Relaxed structures: Fm-3m Cu(110) on P63mc CdBr2(0001) [4H polytype]

8 cells of Cu(110) on 5 of CdBr2(0001), with [001] along [1-100]; the film is strained by −1.2% and −3.2% in the plane and +2.5% along its normal. The learned potential PET-MAD placed the film on the substrate, for up to three pairs of terminations. DFT then relaxed up to 6 Å on each side of the interface, with the rest of the substrate held and the rest of the film rigid, and the same atoms of each slab alone.

The interface (Br40Cd20Cu80), relaxed in r2SCAN+rVV10:
140
Lattice="0 6.9108 0 -9.9749 -3.4554 0 0 0 50.4" pbc="T T F"
Br -5.985 -1.156 7.3
Br -7.98 2.3 7.3
Br -3.99 2.3 7.3
Br 0 2.299 7.3
Br -1.995 5.755 7.3
Cd -7.979 -2.307 8.861
Cd -9.974 1.148 8.861
Cd -5.984 1.148 8.861
Cd -1.994 1.148 8.861
Cd -3.989 4.603 8.861
Br -7.98 -0.004 10.422
Br -3.99 -0.004 10.422
Br -5.985 3.451 10.422
Br -1.995 3.451 10.422
Br 0 6.907 10.422
Br -7.98 -2.304 13.564
Br -5.985 1.152 13.564
Br -1.995 1.152 13.564
Br -3.99 4.607 13.564
Br 0 4.607 13.564
Cd -5.985 -1.152 15.135
Cd -7.98 2.304 15.135
Cd -3.99 2.304 15.135
Cd 0 2.304 15.135
Cd -1.995 5.759 15.135
Br -7.98 0 16.705
Br -3.99 0 16.705
Br 0 0 16.705
Br -5.985 3.455 16.705
Br -1.995 3.455 16.705
Br -5.985 -1.152 19.87
Br -7.98 2.304 19.87
Br -3.99 2.304 19.87
Br 0 2.304 19.87
Br -1.995 5.759 19.87
Cd -7.98 -2.304 21.441
Cd -5.985 1.152 21.441
Cd -1.995 1.152 21.441
Cd -3.99 4.607 21.441
Cd 0 4.607 21.441
Br -7.98 0 23.012
Br -3.99 0 23.012
Br 0 0 23.012
Br -5.985 3.455 23.012
Br -1.995 3.455 23.012
Br -7.979 -2.274 26.05
Br -9.966 1.179 26.054
Br -5.991 1.179 26.054
Br -1.988 1.177 26.057
Br -3.995 4.632 26.057
Cd -9.96 -1.121 27.605
Cd -6 -1.121 27.605
Cd -7.98 2.334 27.609
Cd -3.997 2.333 27.595
Cd -1.989 5.789 27.594
Br -9.961 -3.404 29.244
Br -4.002 0.042 29.216
Br -6.004 3.508 29.245
Br -1.988 3.497 29.216
Br -7.982 0.06 29.273
Cu -4.244 0.102 31.747
Cu -1.76 3.558 31.747
Cu -9.232 0.101 31.777
Cu -6.747 0.1 31.776
Cu -1.755 0.101 31.808
Cu -9.245 3.557 31.753
Cu -6.734 3.558 31.754
Cu -4.249 3.557 31.808
Cu -7.99 -1.642 32.971
Cu -5.496 -1.616 32.974
Cu -7.989 1.843 32.969
Cu -5.497 1.817 32.975
Cu -3.002 1.829 32.978
Cu -0.507 1.839 32.974
Cu -3.002 5.284 32.98
Cu -0.508 5.273 32.975
Cu -9.229 0.101 34.279
Cu -6.75 0.101 34.279
Cu -4.246 0.101 34.277
Cu -1.752 0.101 34.29
Cu -9.243 3.556 34.274
Cu -6.737 3.556 34.274
Cu -4.253 3.556 34.29
Cu -1.758 3.556 34.277
Cu -7.99 -1.631 35.562
Cu -5.497 -1.623 35.562
Cu -7.99 1.833 35.56
Cu -5.497 1.825 35.564
Cu -3.003 1.829 35.565
Cu -0.508 1.832 35.563
Cu -3.003 5.284 35.566
Cu -0.508 5.281 35.563
Cu -9.238 0.101 36.842
Cu -6.743 0.101 36.843
Cu -4.25 0.101 36.844
Cu -1.756 0.101 36.845
Cu -9.236 3.556 36.842
Cu -6.745 3.557 36.842
Cu -4.25 3.556 36.845
Cu -1.755 3.556 36.844
Cu -7.99 -1.627 38.135
Cu -5.497 -1.627 38.135
Cu -7.99 1.829 38.135
Cu -5.497 1.829 38.135
Cu -3.003 1.829 38.135
Cu -0.509 1.829 38.135
Cu -3.003 5.284 38.135
Cu -0.509 5.284 38.135
Cu -9.237 0.101 39.402
Cu -6.743 0.101 39.402
Cu -4.249 0.101 39.402
Cu -1.756 0.101 39.402
Cu -9.237 3.557 39.402
Cu -6.743 3.557 39.402
Cu -4.249 3.557 39.402
Cu -1.756 3.557 39.402
Cu -7.987 -1.626 40.671
Cu -5.493 -1.626 40.671
Cu -7.987 1.829 40.671
Cu -5.493 1.829 40.671
Cu -2.999 1.829 40.671
Cu -0.505 1.829 40.671
Cu -2.999 5.284 40.671
Cu -0.505 5.284 40.671
Cu -9.234 0.1 41.98
Cu -6.741 0.1 41.98
Cu -4.247 0.1 41.98
Cu -1.753 0.1 41.98
Cu -9.234 3.555 41.98
Cu -6.741 3.555 41.98
Cu -4.247 3.555 41.98
Cu -1.753 3.555 41.98
Cu -7.988 -1.628 43.17
Cu -5.494 -1.628 43.17
Cu -7.988 1.827 43.17
Cu -5.494 1.827 43.17
Cu -3 1.827 43.17
Cu -0.506 1.827 43.17
Cu -3 5.283 43.17
Cu -0.506 5.283 43.17

The strained slab of Fm-3m Cu(110) alone (Cu80), relaxed in r2SCAN+rVV10:
80
Lattice="0 6.9108 0 -9.9749 -3.4554 0 0 0 25.6" pbc="T T F"
Cu -9.239 0.11 7.076
Cu -6.745 0.11 7.076
Cu -4.251 0.11 7.076
Cu -1.758 0.11 7.076
Cu -9.239 3.565 7.076
Cu -6.745 3.565 7.076
Cu -4.251 3.565 7.076
Cu -1.758 3.565 7.076
Cu -7.992 -1.618 8.264
Cu -5.498 -1.618 8.264
Cu -7.992 1.838 8.264
Cu -5.498 1.838 8.264
Cu -3.005 1.838 8.264
Cu -0.511 1.838 8.264
Cu -3.005 5.293 8.264
Cu -0.511 5.293 8.264
Cu -9.239 0.11 9.592
Cu -6.745 0.11 9.592
Cu -4.252 0.11 9.592
Cu -1.758 0.11 9.592
Cu -9.239 3.566 9.592
Cu -6.745 3.566 9.592
Cu -4.252 3.566 9.592
Cu -1.758 3.566 9.592
Cu -7.993 -1.618 10.865
Cu -5.499 -1.618 10.865
Cu -7.993 1.838 10.865
Cu -5.499 1.838 10.865
Cu -3.005 1.838 10.865
Cu -0.511 1.838 10.865
Cu -3.005 5.293 10.865
Cu -0.511 5.293 10.865
Cu -9.24 0.11 12.153
Cu -6.746 0.11 12.153
Cu -4.253 0.11 12.153
Cu -1.759 0.11 12.153
Cu -9.24 3.566 12.153
Cu -6.746 3.566 12.153
Cu -4.253 3.566 12.153
Cu -1.759 3.566 12.153
Cu -7.994 -1.617 13.438
Cu -5.5 -1.617 13.438
Cu -7.994 1.838 13.438
Cu -5.5 1.838 13.438
Cu -3.006 1.838 13.438
Cu -0.512 1.838 13.438
Cu -3.006 5.293 13.438
Cu -0.512 5.293 13.438
Cu -9.24 0.11 14.705
Cu -6.746 0.11 14.705
Cu -4.253 0.11 14.705
Cu -1.759 0.11 14.705
Cu -9.24 3.566 14.705
Cu -6.746 3.566 14.705
Cu -4.253 3.566 14.705
Cu -1.759 3.566 14.705
Cu -7.99 -1.617 15.974
Cu -5.496 -1.617 15.974
Cu -7.99 1.838 15.974
Cu -5.496 1.838 15.974
Cu -3.003 1.838 15.974
Cu -0.509 1.838 15.974
Cu -3.003 5.294 15.974
Cu -0.509 5.294 15.974
Cu -9.238 0.109 17.284
Cu -6.744 0.109 17.284
Cu -4.25 0.109 17.284
Cu -1.756 0.109 17.284
Cu -9.238 3.564 17.284
Cu -6.744 3.564 17.284
Cu -4.25 3.564 17.284
Cu -1.756 3.564 17.284
Cu -7.991 -1.619 18.473
Cu -5.497 -1.619 18.473
Cu -7.991 1.837 18.473
Cu -5.497 1.837 18.473
Cu -3.004 1.837 18.473
Cu -0.51 1.836 18.473
Cu -3.004 5.292 18.473
Cu -0.51 5.292 18.473
